Relaxed point defects in Sc3KIn2Se6 (Cmcm)

Each is one defect in a periodic cell, named by the atoms that it adds and removes. Nearby atoms may have rearranged, and its site needn't be the most stable one. Unless it was free, the lattice is the bulk crystal's, which may come from another functional.

One Se vacancy (In12K6Sc18Se35, charge +2), loosely relaxed in r2SCAN+rVV10:
71
Lattice="-11.7335 0 0 -5.8668 10.1641 0 0 0 -15.2043" pbc="T T T"
Sc -11.732 0.001 -15.185
Sc -1.959 3.379 -15.178
Sc -11.729 6.778 -15.184
Sc -7.827 6.773 -15.19
Sc -3.927 6.789 -15.178
Se -11.722 2.259 -13.695
Se -3.958 2.282 -13.709
Se -9.775 5.633 -13.698
Se -5.859 5.587 -13.712
Se -13.713 5.656 -13.69
Se -7.852 9.049 -13.676
Se -15.592 9.053 -13.713
Se -11.783 9.059 -13.707
In -1.974 1.138 -11.406
K -5.94 1.167 -11.415
K -11.74 4.518 -11.417
In -3.893 4.51 -11.433
In -13.67 7.896 -11.421
In -9.794 7.917 -11.429
K -5.853 7.894 -11.435
In -9.73 1.159 -11.09
In -7.821 4.466 -11.093
Se -11.698 2.221 -9.143
Se -7.826 2.263 -9.055
Se -3.909 2.268 -9.117
Se -9.731 5.631 -9.14
Se -5.884 5.614 -9.137
Se -13.713 5.663 -9.126
Se -11.738 9.026 -9.123
Se -7.84 9.043 -9.134
Se -15.627 9.069 -9.133
Sc -9.774 3.385 -7.563
Sc -5.846 3.382 -7.569
Sc -1.961 3.384 -7.633
Sc -11.733 6.785 -7.631
Sc -7.82 6.791 -7.596
Sc -3.917 6.775 -7.621
Sc -13.67 10.147 -7.572
Sc -9.773 10.161 -7.606
Sc -5.882 10.152 -7.589
Se -9.757 1.108 -6.086
Se -5.86 1.145 -6.074
Se -1.97 1.133 -6.096
Se -11.732 4.536 -6.103
Se -7.831 4.513 -6.087
Se -3.88 4.509 -6.081
Se -13.71 7.882 -6.088
Se -9.768 7.881 -6.089
Se -5.856 7.914 -6.084
In -13.675 5.642 -4.016
In -3.909 2.214 -3.87
In -9.767 5.655 -3.92
In -15.704 9.048 -3.88
K -11.708 2.239 -3.791
In -7.828 2.268 -3.783
K -5.912 5.646 -3.781
K -11.723 9.062 -3.79
In -7.83 9.047 -3.731
Se -3.819 4.542 -1.592
Se -11.787 4.573 -1.567
Se -13.711 7.812 -1.589
Se -1.966 1.13 -1.498
Se -9.767 7.892 -1.508
Se -5.872 7.926 -1.501
Se -9.707 1.171 -1.402
Se -5.931 1.179 -1.422
Se -7.842 4.438 -1.399
Sc -5.666 3.519 -0.155
Sc -13.7 9.922 -0.158
Sc -9.985 3.506 -0.112
Sc -9.773 10.16 -0.012

One Se vacancy (In12K6Sc18Se35, charge -2), relaxed in r2SCAN+rVV10:
71
Lattice="-11.7335 0 0 -5.8668 10.1641 0 0 0 -15.2043" pbc="T T T"
Sc -13.675 3.387 -15.154
Sc -3.948 0.031 -15.138
Sc -11.733 6.755 -15.121
Se -3.966 2.305 -13.653
Se -13.693 5.636 -13.655
Se -9.723 5.626 -13.651
Se -5.833 5.747 -13.731
Se -15.74 8.908 -13.732
Se -11.823 9.077 -13.66
Se -7.871 9.058 -13.661
Se -11.667 2.199 -13.632
In -9.05 1.335 -12.701
In -7.679 4.055 -12.407
K -11.664 4.47 -11.357
K -5.897 7.905 -11.351
K -5.914 1.171 -11.335
In -1.892 1.161 -11.272
In -4.027 4.548 -11.253
In -9.762 7.797 -11.337
In -13.816 8.142 -11.343
Se -11.739 2.226 -9.079
Se -3.913 2.274 -9.067
Se -13.715 5.658 -9.088
Se -9.756 5.657 -9.072
Se -11.748 9.023 -9.084
Se -7.865 9.054 -9.084
Se -7.849 2.264 -9.021
Se -5.878 5.639 -9.038
Se -15.659 9.044 -9.042
Sc -7.85 0.031 -7.578
Sc -0.008 0.007 -7.57
Sc -13.673 3.379 -7.578
Sc -9.762 3.377 -7.596
Sc -5.926 3.384 -7.567
Sc -11.721 6.765 -7.588
Sc -7.833 6.765 -7.567
Sc -3.927 6.785 -7.561
Sc -9.8 10.162 -7.554
Se -11.734 4.532 -6.056
Se -9.792 1.118 -6.021
Se -5.876 1.143 -6.032
Se -1.993 1.119 -6.047
Se -7.869 4.524 -6.024
Se -3.894 4.486 -6.03
Se -13.688 7.895 -6.042
Se -9.772 7.896 -6.048
Se -5.895 7.935 -6.027
In -13.694 5.668 -3.887
In -15.687 9.029 -3.854
In -3.943 2.222 -3.828
K -11.794 2.291 -3.758
K -5.867 5.645 -3.783
In -9.803 5.663 -3.767
K -11.71 9.075 -3.754
In -7.848 2.273 -3.739
In -7.842 9.047 -3.676
Se -9.8 1.096 -1.566
Se -5.895 7.929 -1.559
Se -2.001 1.124 -1.456
Se -11.717 4.54 -1.453
Se -7.84 4.529 -1.519
Se -3.871 4.473 -1.548
Se -13.662 7.85 -1.548
Se -9.786 7.924 -1.457
Se -5.95 1.181 -1.413
Sc -9.748 3.356 -0.054
Sc -15.596 6.738 -0.068
Sc -13.773 10.059 -0.073
Sc -5.823 3.481 -0.027
Sc -7.828 6.798 -0.005
Sc -5.878 10.159 -0.003

One Se vacancy (In12K6Sc18Se35, charge +1, atomic moments summing to 0.4 μB), loosely relaxed in r2SCAN+rVV10:
71
Lattice="-11.7335 0 0 -5.8668 10.1641 0 0 0 -15.2043" pbc="T T T"
Sc -11.731 0.002 -15.181
Sc -3.908 -0.001 -15.191
Sc -1.967 3.38 -15.165
Sc -11.734 6.782 -15.174
Sc -7.827 6.773 -15.188
Sc -3.92 6.781 -15.171
Se -11.723 2.249 -13.666
Se -3.949 2.273 -13.682
Se -9.766 5.642 -13.67
Se -5.866 5.598 -13.692
Se -13.711 5.657 -13.669
Se -7.84 9.039 -13.67
Se -15.602 9.051 -13.696
Se -11.771 9.055 -13.681
In -1.955 1.127 -11.372
In -9.715 1.215 -11.402
K -5.964 1.18 -11.434
In -7.857 4.417 -11.447
K -11.747 4.523 -11.394
In -3.91 4.5 -11.384
In -13.668 7.916 -11.378
In -9.775 7.902 -11.388
K -5.854 7.893 -11.401
Se -11.709 2.228 -9.141
Se -7.836 2.267 -9.073
Se -3.914 2.261 -9.111
Se -9.74 5.636 -9.137
Se -5.882 5.61 -9.126
Se -13.714 5.662 -9.121
Se -11.734 9.034 -9.111
Se -7.844 9.047 -9.115
Se -15.627 9.066 -9.125
Sc -7.819 0.007 -7.594
Sc -3.909 0.001 -7.59
Sc -9.764 3.381 -7.599
Sc -5.872 3.379 -7.593
Sc -1.959 3.377 -7.63
Sc -11.726 6.78 -7.63
Sc -7.821 6.772 -7.608
Sc -3.922 6.782 -7.626
Sc -5.865 10.159 -7.603
Se -9.764 1.115 -6.077
Se -5.866 1.145 -6.07
Se -1.965 1.131 -6.09
Se -11.729 4.53 -6.105
Se -7.84 4.512 -6.079
Se -3.89 4.506 -6.086
Se -13.706 7.893 -6.09
Se -9.765 7.879 -6.083
Se -5.863 7.916 -6.087
In -13.678 5.649 -4
In -3.908 2.229 -3.899
In -9.777 5.649 -3.929
In -15.693 9.047 -3.923
K -11.719 2.253 -3.777
In -7.83 2.267 -3.773
K -5.894 5.644 -3.78
K -11.727 9.053 -3.783
In -7.825 9.05 -3.716
Se -1.965 1.125 -1.487
Se -11.75 4.546 -1.497
Se -3.854 4.524 -1.546
Se -13.706 7.849 -1.544
Se -9.763 7.897 -1.498
Se -5.865 7.923 -1.494
Se -9.723 1.153 -1.432
Se -5.908 1.165 -1.444
Se -7.831 4.461 -1.429
Sc -9.89 3.453 -0.059
Sc -5.728 3.47 -0.101
Sc -13.692 9.999 -0.106

One Se vacancy (In12K6Sc18Se35, charge -1, atomic moments summing to 0.6 μB), relaxed in r2SCAN+rVV10:
71
Lattice="-11.7335 0 0 -5.8668 10.1641 0 0 0 -15.2043" pbc="T T T"
Sc -3.943 0.025 -15.14
Sc -13.688 3.39 -15.145
Sc -11.742 6.767 -15.143
Se -3.961 2.302 -13.653
Se -13.702 5.647 -13.665
Se -9.724 5.616 -13.658
Se -5.84 5.719 -13.725
Se -15.713 8.944 -13.739
Se -11.813 9.066 -13.655
Se -7.866 9.053 -13.662
Se -11.659 2.201 -13.643
In -9.128 1.312 -12.551
In -7.702 4.024 -12.385
K -11.678 4.48 -11.358
K -5.885 7.909 -11.356
K -5.9 1.165 -11.339
In -1.891 1.164 -11.255
In -9.78 7.829 -11.301
In -13.789 8.096 -11.306
In -4.002 4.544 -11.234
Se -11.741 2.23 -9.082
Se -3.913 2.28 -9.062
Se -5.881 5.629 -9.053
Se -13.717 5.662 -9.084
Se -9.757 5.661 -9.081
Se -11.75 9.025 -9.075
Se -7.866 9.055 -9.083
Se -7.846 2.268 -9.026
Se -15.653 9.048 -9.048
Sc -7.852 0.038 -7.576
Sc -3.932 0.004 -7.551
Sc -0.004 0.008 -7.574
Sc -13.673 3.381 -7.579
Sc -9.763 3.38 -7.608
Sc -5.926 3.382 -7.567
Sc -11.721 6.764 -7.584
Sc -7.834 6.765 -7.573
Sc -3.934 6.787 -7.568
Se -11.729 4.53 -6.053
Se -9.792 1.127 -6.027
Se -5.877 1.144 -6.03
Se -1.989 1.121 -6.047
Se -7.87 4.521 -6.029
Se -3.894 4.495 -6.03
Se -13.697 7.898 -6.041
Se -9.769 7.897 -6.046
Se -5.896 7.934 -6.031
In -3.941 2.22 -3.853
In -13.676 5.662 -3.935
In -15.684 9.042 -3.889
K -11.782 2.281 -3.756
In -7.843 2.27 -3.765
K -5.875 5.642 -3.781
In -9.802 5.661 -3.805
K -11.713 9.073 -3.755
In -7.849 9.054 -3.708
Se -5.893 7.927 -1.557
Se -9.787 1.106 -1.526
Se -1.996 1.131 -1.452
Se -11.728 4.533 -1.456
Se -7.835 4.521 -1.499
Se -3.864 4.474 -1.542
Se -13.67 7.858 -1.542
Se -9.785 7.923 -1.462
Se -5.935 1.176 -1.422
Sc -9.781 3.378 -0.081
Sc -15.61 6.746 -0.067
Sc -13.743 10.059 -0.076
Sc -5.805 3.464 -0.042
Sc -7.827 6.807 -0.002
Sc -5.894 10.143 -0.005

One Sc vacancy (In12K6Sc17Se36, charge -3), relaxed in r2SCAN+rVV10:
71
Lattice="-11.7335 0 0 -5.8668 10.1641 0 0 0 -15.2043" pbc="T T T"
Sc -5.862 3.407 -15.167
Sc -7.784 6.818 -15.178
Sc -3.954 6.831 -15.176
Se -13.693 5.642 -13.75
Se -9.781 5.644 -13.752
Se -11.73 9.024 -13.753
Se -11.728 2.294 -13.723
Se -7.854 2.261 -13.667
Se -3.877 2.25 -13.686
Se -5.869 5.621 -13.633
Se -15.548 9.002 -13.609
Se -7.923 8.999 -13.614
In -9.871 1.125 -11.693
In -1.837 1.135 -11.717
In -13.634 7.885 -11.693
In -9.807 7.87 -11.68
K -5.857 1.08 -11.395
K -11.73 4.562 -11.399
K -5.865 7.942 -11.403
In -7.854 4.533 -11.273
In -3.849 4.507 -11.271
Se -5.858 5.619 -9.161
Se -11.728 2.261 -9.097
Se -7.837 2.278 -9.139
Se -3.895 2.271 -9.129
Se -13.701 5.641 -9.093
Se -9.767 5.635 -9.085
Se -15.616 9.044 -9.128
Se -11.729 9.018 -9.092
Se -7.849 9.049 -9.129
Sc -7.819 -0.001 -7.614
Sc -3.909 0 -7.6
Sc -9.774 3.358 -7.593
Sc -5.863 3.365 -7.604
Sc -1.95 3.358 -7.6
Sc -15.647 6.802 -7.613
Sc -11.731 6.795 -7.61
Sc -7.817 6.801 -7.621
Sc -17.597 10.162 -7.607
Se -9.747 1.111 -6.084
Se -5.866 1.142 -6.12
Se -1.977 1.116 -6.085
Se -11.735 4.54 -6.053
Se -7.826 4.525 -6.127
Se -3.895 4.52 -6.119
Se -13.7 7.891 -6.086
Se -9.755 7.883 -6.076
Se -5.866 7.901 -6.113
In -9.739 5.628 -3.941
In -13.746 5.654 -3.94
K -11.727 2.217 -3.812
K -5.866 5.599 -3.815
K -11.738 9.08 -3.818
In -7.788 2.29 -3.534
In -3.96 2.275 -3.524
In -15.758 9.027 -3.498
In -7.725 9.037 -3.52
Se -9.67 1.163 -1.6
Se -2.045 1.16 -1.605
Se -11.726 4.539 -1.578
Se -5.867 1.14 -1.46
Se -7.813 4.515 -1.461
Se -3.902 4.519 -1.464
Se -13.72 7.911 -1.525
Se -9.739 7.9 -1.545
Se -5.868 7.868 -1.49
Sc -7.906 0.001 0.002
Sc -13.644 3.328 -0.036
Sc -9.809 3.341 -0.033
Sc -11.732 6.755 -0.045
Sc -9.689 10.163 -0.012

One In vacancy (In11K6Sc18Se36, charge -1), relaxed in r2SCAN+rVV10:
71
Lattice="-11.7335 0 0 -5.8668 10.1641 0 0 0 -15.2043" pbc="T T T"
Sc -7.834 0.017 -15.2
Sc -9.768 3.394 -15.19
Sc -5.879 3.387 -15.195
Sc -11.711 6.772 -15.197
Sc -7.824 6.761 -15.186
Sc -5.865 10.156 -15.199
Se -11.738 2.237 -13.69
Se -7.849 2.272 -13.698
Se -3.897 2.264 -13.698
Se -5.868 5.613 -13.7
Se -13.694 5.652 -13.69
Se -9.755 5.656 -13.698
Se -15.639 9.023 -13.698
Se -11.743 9.03 -13.691
Se -7.845 9.043 -13.683
In -1.943 1.135 -11.4
In -9.722 1.156 -11.388
K -5.906 1.201 -11.405
K -11.653 4.507 -11.406
In -3.966 4.533 -11.423
In -9.777 7.831 -11.398
K -5.912 7.828 -11.405
In -13.674 7.911 -11.408
Se -11.73 2.235 -9.122
Se -7.853 2.279 -9.108
Se -3.896 2.267 -9.114
Se -5.873 5.609 -9.114
Se -13.698 5.658 -9.125
Se -9.754 5.659 -9.111
Se -15.641 9.032 -9.12
Se -11.738 9.031 -9.119
Se -7.849 9.05 -9.125
Sc -7.832 0.016 -7.616
Sc -3.919 0.001 -7.601
Sc -13.686 3.39 -7.612
Sc -9.774 3.395 -7.615
Sc -5.878 3.388 -7.616
Sc -11.717 6.773 -7.614
Sc -7.82 6.764 -7.625
Sc -3.928 6.756 -7.612
Sc -5.868 10.157 -7.606
Se -9.776 1.115 -6.079
Se -5.873 1.147 -6.079
Se -1.972 1.121 -6.099
Se -11.74 4.532 -6.084
Se -7.844 4.508 -6.08
Se -3.889 4.491 -6.079
Se -13.709 7.894 -6.093
Se -9.75 7.897 -6.078
Se -5.874 7.923 -6.088
In -3.928 2.241 -3.801
K -11.752 2.26 -3.804
In -7.838 2.265 -3.806
In -9.801 5.639 -3.809
In -13.694 5.659 -3.797
K -5.867 5.65 -3.806
In -15.666 9.027 -3.8
K -11.735 9.035 -3.807
In -7.827 9.052 -3.798
Se -9.776 1.121 -1.529
Se -5.862 1.147 -1.526
Se -1.968 1.121 -1.505
Se -11.731 4.531 -1.523
Se -7.838 4.511 -1.526
Se -3.892 4.491 -1.533
Se -13.701 7.897 -1.516
Se -9.748 7.905 -1.529
Se -5.873 7.924 -1.52
Sc -13.688 3.389 -0.001
Sc -3.921 6.756 0.001
Sc -9.779 10.162 0.001

One interstitial Se atom (In12K6Sc18Se37, charge -2), loosely relaxed in r2SCAN+rVV10:
73
Lattice="-11.7335 0 0 -5.8668 10.1641 0 0 0 -15.2043" pbc="T T T"
Sc -11.719 6.812 -14.662
Se -11.731 2.144 -13.897
Se -3.862 2.246 -13.803
Se -7.867 2.251 -13.801
Se -9.568 5.442 -13.759
Se -15.681 9.021 -13.837
Se -7.804 9.012 -13.833
Se -11.754 9.41 -13.829
Se -13.892 5.488 -13.734
Se -5.864 5.595 -13.732
Se -11.659 6.887 -11.879
In -2.109 0.972 -11.451
In -13.54 8.706 -11.451
In -9.601 0.951 -11.423
K -5.869 1.527 -11.418
K -11.798 3.964 -11.372
In -7.915 4.565 -11.427
In -3.843 4.559 -11.396
K -5.867 7.922 -11.434
In -9.9 8.784 -11.439
Se -7.868 2.238 -9.06
Se -3.861 2.234 -9.058
Se -13.727 5.609 -9.122
Se -9.74 5.587 -9.111
Se -5.858 5.615 -9.115
Se -11.73 9.085 -9.059
Se -15.684 9.01 -9.013
Se -7.789 9.009 -9.014
Se -11.724 2.138 -8.928
Sc -11.723 6.735 -7.671
Sc -13.663 3.383 -7.568
Sc -9.79 3.381 -7.556
Sc -5.86 3.368 -7.594
Sc -7.825 6.722 -7.59
Sc -3.896 6.729 -7.58
Sc -13.714 10.148 -7.55
Sc -9.752 10.15 -7.545
Sc -5.865 10.104 -7.455
Se -5.866 1.127 -6.055
Se -7.822 4.479 -6.071
Se -3.894 4.476 -6.072
Se -11.732 4.568 -6.07
Se -9.783 7.848 -6.111
Se -13.667 7.854 -6.114
Se -9.743 1.077 -5.975
Se -1.984 1.091 -5.986
Se -5.869 7.85 -6.009
In -7.799 2.267 -3.858
In -3.95 2.258 -3.854
K -11.739 2.386 -3.814
K -5.859 5.577 -3.84
In -15.583 8.905 -3.799
In -7.895 8.939 -3.781
K -11.728 8.97 -3.797
In -13.693 5.704 -3.651
In -9.796 5.682 -3.671
Se -9.782 1.083 -1.702
Se -1.959 1.095 -1.686
Se -5.865 1.169 -1.651
Se -7.818 4.48 -1.612
Se -3.9 4.485 -1.601
Se -5.868 7.854 -1.64
Se -11.733 4.652 -1.454
Se -13.603 7.828 -1.416
Se -9.846 7.83 -1.416
Sc -5.876 10.108 -0.168
Sc -7.875 0.021 -0.149
Sc -3.875 0.031 -0.141
Sc -9.788 3.338 -0.126
Sc -13.666 3.358 -0.094
Sc -5.862 3.358 -0.063
Sc -7.816 6.718 -0.062
Sc -3.915 6.739 -0.058

One interstitial K atom (In12K7Sc18Se36, charge +1), loosely relaxed in r2SCAN+rVV10:
73
Lattice="-11.7335 0 0 -5.8668 10.1641 0 0 0 -15.2043" pbc="T T T"
Sc -7.724 0.011 -15.194
Se -11.614 2.282 -13.765
Se -3.815 2.252 -13.82
Se -5.747 5.582 -13.791
Se -7.788 8.983 -13.814
Se -7.672 2.304 -13.748
Se -13.607 5.646 -13.711
Se -9.625 5.65 -13.73
Se -11.627 9.036 -13.692
Se -15.581 9.073 -13.708
In -0.449 0.134 -12.023
In -3.718 4.436 -11.903
In -9.59 7.931 -11.468
K -5.67 1.194 -11.393
K -11.564 4.628 -11.432
K -9.357 1.279 -11.339
K -5.34 7.438 -11.325
In -13.466 7.916 -11.187
In -7.617 4.609 -11.139
In -2.141 2.022 -10.795
Se -11.64 2.331 -9.076
Se -13.618 5.664 -9.094
Se -9.653 5.695 -9.092
Se -15.498 9.08 -9.094
Se -11.627 9.057 -9.102
Se -7.756 9.094 -9.124
Se -7.684 2.359 -9.004
Se -5.771 5.601 -8.963
Se -3.905 2.297 -8.862
Sc -11.635 0.02 -7.609
Sc -7.712 0.033 -7.563
Sc -15.523 6.823 -7.565
Sc -11.653 6.802 -7.597
Sc -7.724 6.842 -7.583
Sc -13.587 3.455 -7.469
Sc -9.681 3.461 -7.538
Sc -9.679 10.139 -7.508
Sc -5.831 3.462 -7.393
Se -9.673 1.153 -6.089
Se -13.595 7.938 -6.084
Se -9.676 7.896 -6.052
Se -5.761 7.981 -6.078
Se -5.78 1.147 -6.002
Se -1.849 1.126 -6.049
Se -11.63 4.594 -6.04
Se -7.801 4.583 -5.99
Se -3.77 4.577 -5.977
In -7.731 9.057 -3.858
K -11.616 2.301 -3.804
In -7.743 2.254 -3.835
In -3.826 2.261 -3.803
In -9.736 5.674 -3.764
K -5.78 5.707 -3.803
K -11.651 9 -3.794
In -15.533 9.053 -3.836
In -13.575 5.716 -3.735
Se -9.635 1.131 -1.564
Se -5.789 1.115 -1.585
Se -1.875 1.119 -1.575
Se -7.74 4.51 -1.593
Se -3.768 4.541 -1.582
Se -5.749 7.927 -1.571
Se -11.614 4.548 -1.524
Se -13.584 7.918 -1.493
Se -9.667 7.882 -1.543
Sc -11.604 0.014 -0.167
Sc -13.588 3.392 -0.085
Sc -5.77 3.367 -0.113
Sc -7.712 6.728 -0.072
Sc -9.729 10.161 -0.095
Sc -9.628 3.4 -0.033
Sc -15.534 6.811 -0.04
Sc -11.606 6.789 -0.001

One interstitial Sc atom (In12K6Sc19Se36, charge +3), loosely relaxed in r2SCAN+rVV10:
73
Lattice="-11.7335 0 0 -5.8668 10.1641 0 0 0 -15.2043" pbc="T T T"
Se -9.751 5.632 -13.767
Se -5.894 5.642 -13.759
Se -11.542 2.289 -13.69
Se -7.814 2.287 -13.748
Se -4.043 2.405 -13.706
Se -13.703 5.691 -13.704
Se -7.855 8.851 -13.716
Se -15.598 9.023 -13.71
Se -11.737 9.012 -13.727
Sc -1.967 1.127 -13.429
In -7.797 4.528 -11.522
In -9.677 1.121 -11.358
K -5.88 1.114 -11.416
K -11.722 4.539 -11.419
In -3.954 4.576 -11.369
K -5.848 7.892 -11.416
In -9.805 7.826 -11.332
In -13.667 7.921 -11.308
In -1.942 1.131 -10.552
Se -11.708 2.248 -9.116
Se -7.836 2.278 -9.113
Se -3.905 2.28 -9.104
Se -9.761 5.649 -9.106
Se -5.87 5.631 -9.107
Se -13.711 5.658 -9.126
Se -15.637 9.048 -9.115
Se -11.722 9.022 -9.113
Se -7.849 9.03 -9.105
Sc -7.825 0.003 -7.607
Sc -13.684 3.438 -7.565
Sc -9.749 3.4 -7.587
Sc -5.905 3.414 -7.594
Sc -7.821 6.732 -7.596
Sc -15.645 6.78 -7.602
Sc -11.735 6.773 -7.606
Sc -17.557 10.147 -7.557
Sc -9.813 10.146 -7.558
Se -9.76 1.124 -6.077
Se -1.965 1.128 -6.146
Se -5.856 1.167 -6.081
Se -11.728 4.526 -6.088
Se -7.843 4.507 -6.084
Se -3.898 4.491 -6.079
Se -13.706 7.897 -6.112
Se -9.74 7.89 -6.071
Se -5.888 7.929 -6.08
In -3.891 2.217 -3.958
In -7.84 9.094 -3.964
In -7.848 2.243 -3.898
In -9.84 5.623 -3.904
In -13.697 5.694 -3.86
K -5.87 5.659 -3.858
In -15.636 9.003 -3.852
K -11.835 2.205 -3.766
K -11.766 9.033 -3.844
Se -9.712 1.127 -1.603
Se -5.885 1.169 -1.594
Se -11.717 4.545 -1.574
Se -7.841 4.505 -1.636
Se -3.918 4.545 -1.614
Se -9.772 7.844 -1.621
Se -5.857 7.904 -1.598
Se -13.696 7.903 -1.541
Se -1.947 1.134 -1.136
Sc -13.722 3.655 -0.157
Sc -9.99 10.008 -0.21
Sc -17.357 10.05 -0.153
Sc -9.703 3.42 -0.08
Sc -5.933 3.442 -0.106
Sc -7.833 6.696 -0.111
Sc -15.639 6.79 -0.047
Sc -11.738 6.773 -0.038
Sc -13.676 10.157 -0.038

One interstitial Sc atom (In12K6Sc19Se36, charge +2, atomic moments summing to 0.7 μB), relaxed in r2SCAN+rVV10:
73
Lattice="-11.7335 0 0 -5.8668 10.1641 0 0 0 -15.2043" pbc="T T T"
Se -9.758 5.638 -13.76
Se -5.883 5.644 -13.771
Se -11.563 2.287 -13.712
Se -7.827 2.278 -13.746
Se -4.086 2.455 -13.725
Se -13.696 5.706 -13.696
Se -7.81 8.791 -13.744
Se -15.588 9.022 -13.708
Se -11.755 8.999 -13.688
Sc -2.034 1.095 -13.441
In -7.795 4.534 -11.555
In -3.951 4.596 -11.45
In -9.689 1.117 -11.426
K -5.881 1.123 -11.417
K -11.724 4.532 -11.421
In -9.789 7.842 -11.373
K -5.838 7.884 -11.416
In -13.677 7.918 -11.332
In -1.953 1.127 -10.551
Se -11.705 2.252 -9.11
Se -7.837 2.281 -9.118
Se -3.92 2.289 -9.099
Se -5.87 5.635 -9.102
Se -13.707 5.658 -9.123
Se -9.76 5.652 -9.113
Se -15.641 9.047 -9.114
Se -11.718 9.022 -9.117
Se -7.841 9.015 -9.091
Sc -7.829 0.004 -7.617
Sc -13.688 3.438 -7.567
Sc -9.741 3.408 -7.585
Sc -5.912 3.419 -7.588
Sc -7.823 6.721 -7.584
Sc -15.642 6.779 -7.606
Sc -11.734 6.77 -7.611
Sc -17.556 10.146 -7.556
Sc -9.808 10.151 -7.556
Se -9.759 1.129 -6.083
Se -1.959 1.131 -6.139
Se -5.861 1.164 -6.086
Se -11.728 4.523 -6.094
Se -7.842 4.504 -6.077
Se -3.899 4.493 -6.077
Se -13.7 7.901 -6.117
Se -9.744 7.893 -6.074
Se -5.886 7.926 -6.077
In -7.838 2.242 -3.853
In -3.901 2.203 -3.904
K -5.877 5.65 -3.859
In -7.864 9.09 -3.908
K -11.819 2.216 -3.767
In -9.834 5.633 -3.843
In -13.694 5.692 -3.836
In -15.633 9.007 -3.846
K -11.767 9.032 -3.832
Se -7.859 4.491 -1.662
Se -9.707 1.126 -1.596
Se -5.889 1.167 -1.595
Se -3.913 4.543 -1.613
Se -11.708 4.56 -1.577
Se -9.77 7.84 -1.62
Se -5.851 7.899 -1.608
Se -13.697 7.899 -1.541
Se -1.931 1.147 -1.174
Sc -9.708 3.421 -0.077
Sc -5.937 3.443 -0.127
Sc -13.7 3.634 -0.133
Sc -7.839 6.693 -0.128
Sc -9.929 10.042 -0.116
Sc -17.373 10.054 -0.146
Sc -15.637 6.787 -0.045
Sc -11.731 6.788 -0.044
Sc -13.657 10.153 -0.043

One interstitial In atom (In13K6Sc18Se36, charge +3), relaxed in r2SCAN+rVV10:
73
Lattice="-11.7335 0 0 -5.8668 10.1641 0 0 0 -15.2043" pbc="T T T"
Se -11.653 2.299 -13.799
Se -7.831 2.291 -13.77
Se -3.96 2.3 -13.806
Se -9.739 5.642 -13.782
Se -5.883 5.623 -13.775
Se -7.859 8.949 -13.795
Se -13.705 5.638 -13.727
Se -11.719 9.029 -13.737
Se -15.656 9.053 -13.732
In -1.936 1.125 -12.763
In -7.804 4.527 -11.506
In -3.931 4.591 -11.452
In -9.674 1.096 -11.44
K -5.886 1.149 -11.443
K -11.691 4.54 -11.443
In -9.843 7.823 -11.426
In -13.676 7.917 -11.429
K -5.881 7.866 -11.44
In -1.941 1.121 -10.124
Se -13.707 5.647 -9.16
Se -15.658 9.056 -9.155
Se -11.652 2.296 -9.092
Se -7.839 2.295 -9.116
Se -3.964 2.299 -9.084
Se -9.745 5.639 -9.106
Se -5.882 5.621 -9.109
Se -11.715 9.028 -9.148
Se -7.866 8.952 -9.081
Sc -5.941 3.431 -7.553
Sc -7.818 6.685 -7.551
Sc -15.637 6.782 -7.642
Sc -11.739 6.779 -7.642
Sc -13.694 10.157 -7.65
Sc -9.713 3.423 -7.549
Sc -13.696 3.48 -7.527
Sc -17.524 10.123 -7.514
Sc -9.858 10.119 -7.499
Se -1.966 1.124 -6.153
Se -9.74 1.118 -6.089
Se -5.894 1.157 -6.092
Se -3.907 4.518 -6.092
Se -11.727 4.55 -6.096
Se -13.703 7.901 -6.146
Se -9.76 7.864 -6.084
Se -5.863 7.907 -6.091
Se -7.839 4.5 -6.021
In -3.903 2.241 -3.855
In -13.705 5.7 -3.851
In -15.625 9.002 -3.856
In -7.83 2.205 -3.838
K -11.754 2.255 -3.841
In -9.845 5.668 -3.847
K -5.841 5.668 -3.845
K -11.766 9.022 -3.843
In -7.828 9.07 -3.844
Se -7.831 4.506 -1.661
Se -9.737 1.128 -1.592
Se -5.887 1.16 -1.59
Se -3.905 4.529 -1.595
Se -11.715 4.555 -1.587
Se -9.762 7.872 -1.596
Se -5.852 7.91 -1.593
Se -1.962 1.122 -1.525
Se -13.699 7.902 -1.535
Sc -13.693 3.479 -0.168
Sc -17.519 10.126 -0.166
Sc -9.854 10.121 -0.175
Sc -9.702 3.428 -0.136
Sc -5.929 3.433 -0.135
Sc -7.816 6.698 -0.143
Sc -15.629 6.786 -0.041
Sc -11.74 6.783 -0.039
Sc -13.692 10.151 -0.037
